Relaxed structures: R-3m Sb2Te3(0001) on F-43m BN(110)

5 cells of Sb2Te3(0001) on 8 of BN(110), with [10-10] along [001]; the film is strained by −2.6% and −4.6% in the plane and +3.8% along its normal. The learned potential PET-MAD placed the film on the substrate, for up to three pairs of terminations. DFT then relaxed up to 6 Å on each side of the interface, with the rest of the substrate held and the rest of the film rigid, and the same atoms of each slab alone.

The interface (88 B, 88 N, 30 Sb and 45 Te atoms), relaxed in r2SCAN+rVV10:
251
Lattice="0 7.2211 0 -10.2122 -3.6106 0 0 0 60.48" pbc="T T F"
N -8.936 -0.846 7.844
N -6.383 -0.846 7.844
N -3.83 -0.846 7.844
N -8.936 2.765 7.844
N -6.383 2.765 7.844
N -3.83 2.765 7.844
N -1.277 2.765 7.844
N -1.277 6.375 7.844
B -7.66 -0.19 8.063
B -5.107 -0.19 8.063
B -2.554 -0.19 8.063
B -7.66 3.421 8.063
B -5.107 3.421 8.063
B -2.554 3.421 8.063
B -0.001 3.421 8.063
B -0.001 7.031 8.063
N -7.66 -2.687 9.085
B -8.936 -1.809 9.067
B -6.383 -1.809 9.067
N -7.66 0.923 9.085
N -5.106 0.923 9.085
N -2.553 0.923 9.085
N 0 0.923 9.085
B -8.936 1.801 9.067
B -6.383 1.801 9.067
B -3.83 1.801 9.067
B -1.277 1.801 9.067
N -5.106 4.534 9.085
N -2.553 4.534 9.085
N 0 4.534 9.085
B -3.83 5.412 9.067
B -1.277 5.412 9.067
N -8.936 -0.904 10.392
N -6.383 -0.904 10.392
N -3.83 -0.904 10.392
B -7.659 -0.004 10.408
B -5.106 -0.004 10.408
B -2.553 -0.004 10.408
N -8.936 2.706 10.392
N -6.383 2.706 10.392
N -3.83 2.706 10.392
N -1.277 2.706 10.392
B -7.659 3.607 10.408
B -5.106 3.607 10.408
B -2.553 3.607 10.408
B 0 3.607 10.408
N -1.277 6.317 10.392
B 0 7.217 10.408
N -7.659 -2.708 11.66
B -8.936 -1.805 11.66
B -6.383 -1.805 11.66
N -7.659 0.903 11.66
N -5.106 0.903 11.66
N -2.553 0.903 11.66
N 0 0.903 11.66
B -8.936 1.805 11.66
B -6.383 1.805 11.66
B -3.83 1.805 11.66
B -1.276 1.805 11.66
N -5.106 4.513 11.66
N -2.553 4.513 11.66
N 0 4.513 11.66
B -3.83 5.416 11.66
B -1.276 5.416 11.66
N -8.936 -0.903 12.937
N -6.383 -0.903 12.937
N -3.83 -0.903 12.937
B -7.659 0 12.937
B -5.106 0 12.937
B -2.553 0 12.937
B 0 0 12.937
N -8.936 2.708 12.937
N -6.383 2.708 12.937
N -3.83 2.708 12.937
N -1.276 2.708 12.937
B -7.659 3.611 12.937
B -5.106 3.611 12.937
B -2.553 3.611 12.937
B 0 3.611 12.937
N -1.276 6.319 12.937
N -7.659 -2.708 14.213
B -8.936 -1.805 14.213
B -6.383 -1.805 14.213
N -7.659 0.903 14.213
N -5.106 0.903 14.213
N -2.553 0.903 14.213
N 0 0.903 14.213
B -8.936 1.805 14.213
B -6.383 1.805 14.213
B -3.83 1.805 14.213
B -1.276 1.805 14.213
N -5.106 4.513 14.213
N -2.553 4.513 14.213
N 0 4.513 14.213
B -3.83 5.416 14.213
B -1.276 5.416 14.213
N -8.936 -0.903 15.49
N -6.383 -0.903 15.49
N -3.83 -0.903 15.49
B -7.659 0 15.49
B -5.106 0 15.49
B -2.553 0 15.49
B 0 0 15.49
N -8.936 2.708 15.49
N -6.383 2.708 15.49
N -3.83 2.708 15.49
N -1.276 2.708 15.49
B -7.659 3.611 15.49
B -5.106 3.611 15.49
B -2.553 3.611 15.49
B 0 3.611 15.49
N -1.276 6.319 15.49
N -7.659 -2.708 16.766
B -8.936 -1.805 16.766
B -6.383 -1.805 16.766
N -7.659 0.903 16.766
N -5.106 0.903 16.766
N -2.553 0.903 16.766
N 0 0.903 16.766
B -8.936 1.805 16.766
B -6.383 1.805 16.766
B -3.83 1.805 16.766
B -1.276 1.805 16.766
N -5.106 4.513 16.766
N -2.553 4.513 16.766
N 0 4.513 16.766
B -3.83 5.416 16.766
B -1.276 5.416 16.766
N -8.939 -0.908 18.038
N -6.384 -0.908 18.038
N -3.828 -0.907 18.038
B -7.661 -0.009 18.027
B -5.106 -0.01 18.027
B -2.552 -0.006 18.029
N -8.935 2.703 18.037
N -6.382 2.704 18.037
N -3.829 2.703 18.036
N -1.279 2.702 18.04
B -10.211 3.604 18.027
B -7.659 3.605 18.03
B -5.105 3.604 18.028
B -2.554 3.604 18.028
B -0.003 3.603 18.028
N -1.276 6.316 18.034
N -7.656 0.92 19.348
N -5.105 0.916 19.346
N -0.002 0.919 19.35
N -5.107 4.53 19.349
N -2.551 4.528 19.349
N 0.001 4.526 19.35
N -7.657 -2.693 19.35
B -8.935 -1.819 19.371
B -6.383 -1.814 19.372
N -2.552 0.918 19.351
B -8.935 1.794 19.371
B -6.378 1.796 19.37
B -3.83 1.794 19.369
B -1.278 1.798 19.375
B -3.828 5.404 19.371
B -1.275 5.404 19.366
B -10.209 -0.18 20.393
B -7.66 -0.189 20.374
B -5.104 -0.177 20.393
B -2.552 -0.186 20.381
B -10.208 3.427 20.381
B -7.656 3.436 20.397
B -5.104 3.422 20.375
B -2.555 3.427 20.385
N -8.933 -0.856 20.586
N -6.383 -0.848 20.585
N -3.828 -0.849 20.588
N -8.933 2.762 20.586
N -6.38 2.76 20.587
N -3.83 2.752 20.585
N -1.276 2.768 20.589
N -1.272 6.368 20.579
Te -7.588 -2.618 23.547
Te -5.527 0.989 23.549
Te -9.653 0.989 23.553
Te -1.467 0.975 23.564
Te -3.482 4.589 23.558
Sb -9.63 -1.375 25.304
Sb -5.533 -1.377 25.298
Sb -7.583 2.235 25.291
Sb -3.495 2.231 25.314
Sb -1.461 5.836 25.319
Te -7.58 -0.196 27.34
Te -9.618 3.41 27.347
Te -5.543 3.412 27.347
Te -3.501 -0.202 27.359
Te -1.453 3.403 27.362
Sb -7.579 -2.576 29.389
Sb -9.621 1.035 29.389
Sb -5.537 1.035 29.389
Sb -1.452 1.035 29.389
Sb -3.494 4.645 29.389
Te -9.622 -1.362 31.153
Te -5.537 -1.362 31.153
Te -7.58 2.249 31.153
Te -3.495 2.249 31.153
Te -1.452 5.859 31.153
Te -7.58 -0.198 34.297
Te -3.495 -0.198 34.297
Te -9.622 3.412 34.297
Te -5.537 3.412 34.297
Te -1.452 3.412 34.297
Sb -7.578 -2.593 36.06
Sb -9.62 1.017 36.06
Sb -5.535 1.017 36.06
Sb -1.45 1.017 36.06
Sb -3.493 4.628 36.06
Te -9.623 -1.382 38.112
Te -5.538 -1.382 38.112
Te -7.58 2.228 38.112
Te -3.495 2.229 38.112
Te -1.453 5.839 38.112
Sb -7.579 -0.169 40.162
Sb -3.494 -0.169 40.162
Sb -9.621 3.442 40.162
Sb -5.537 3.442 40.162
Sb -1.452 3.442 40.162
Te -7.58 -2.566 41.927
Te -9.622 1.045 41.927
Te -5.537 1.045 41.927
Te -1.452 1.045 41.927
Te -3.495 4.655 41.927
Te -9.622 -1.402 45.07
Te -5.537 -1.402 45.07
Te -7.58 2.209 45.07
Te -3.495 2.209 45.07
Te -1.452 5.819 45.07
Sb -7.578 -0.186 46.833
Sb -3.493 -0.186 46.833
Sb -9.62 3.424 46.833
Sb -5.535 3.424 46.833
Sb -1.45 3.424 46.833
Te -7.578 -2.575 48.876
Te -9.621 1.036 48.876
Te -5.536 1.036 48.876
Te -1.451 1.036 48.876
Te -3.494 4.647 48.876
Sb -9.617 -1.349 50.921
Sb -5.532 -1.349 50.921
Sb -7.575 2.261 50.921
Sb -3.49 2.261 50.921
Sb -1.447 5.872 50.921
Te -7.575 -0.129 52.68
Te -3.49 -0.129 52.68
Te -9.617 3.481 52.68
Te -5.532 3.481 52.68
Te -1.447 3.481 52.68

The strained slab of R-3m Sb2Te3(0001) alone (30 Sb and 45 Te atoms), relaxed in r2SCAN+rVV10:
75
Lattice="0 7.2211 0 -10.2122 -3.6106 0 0 0 43.2" pbc="T T F"
Te -7.581 -2.596 7.03
Te -9.624 1.015 7.03
Te -5.539 1.015 7.03
Te -1.454 1.014 7.03
Te -3.496 4.625 7.03
Sb -9.623 -1.375 8.789
Sb -5.538 -1.375 8.789
Sb -7.58 2.236 8.789
Sb -3.496 2.236 8.789
Sb -1.453 5.846 8.789
Te -7.583 -0.149 10.835
Te -3.498 -0.149 10.835
Te -9.626 3.461 10.835
Te -5.541 3.461 10.835
Te -1.456 3.461 10.835
Sb -7.582 -2.537 12.879
Sb -9.625 1.074 12.879
Sb -5.54 1.074 12.879
Sb -1.455 1.073 12.879
Sb -3.497 4.684 12.879
Te -9.626 -1.323 14.643
Te -5.541 -1.323 14.643
Te -7.583 2.287 14.643
Te -3.498 2.287 14.643
Te -1.456 5.898 14.643
Te -7.583 -0.159 17.786
Te -3.498 -0.159 17.786
Te -9.625 3.451 17.786
Te -5.54 3.451 17.786
Te -1.456 3.451 17.786
Sb -7.581 -2.554 19.549
Sb -9.624 1.056 19.549
Sb -5.539 1.056 19.549
Sb -1.454 1.056 19.549
Sb -3.496 4.667 19.549
Te -9.626 -1.343 21.602
Te -5.541 -1.343 21.602
Te -7.583 2.267 21.602
Te -3.499 2.267 21.602
Te -1.456 5.878 21.602
Sb -7.582 -0.13 23.652
Sb -3.497 -0.13 23.652
Sb -9.625 3.481 23.652
Sb -5.54 3.481 23.652
Sb -1.455 3.481 23.652
Te -7.583 -2.527 25.416
Te -9.626 1.084 25.416
Te -5.541 1.084 25.416
Te -1.456 1.084 25.416
Te -3.498 4.694 25.416
Te -9.625 -1.363 28.559
Te -5.54 -1.363 28.559
Te -7.583 2.248 28.559
Te -3.498 2.248 28.559
Te -1.456 5.858 28.559
Sb -7.581 -0.147 30.322
Sb -3.496 -0.147 30.322
Sb -9.624 3.463 30.322
Sb -5.539 3.463 30.322
Sb -1.454 3.463 30.322
Te -7.582 -2.536 32.365
Te -9.624 1.075 32.365
Te -5.539 1.075 32.365
Te -1.454 1.075 32.365
Te -3.497 4.685 32.365
Sb -9.62 -1.311 34.411
Sb -5.535 -1.311 34.411
Sb -7.578 2.3 34.411
Sb -3.493 2.3 34.411
Sb -1.451 5.91 34.411
Te -7.578 -0.091 36.17
Te -3.493 -0.091 36.17
Te -9.621 3.52 36.17
Te -5.536 3.52 36.17
Te -1.451 3.52 36.17
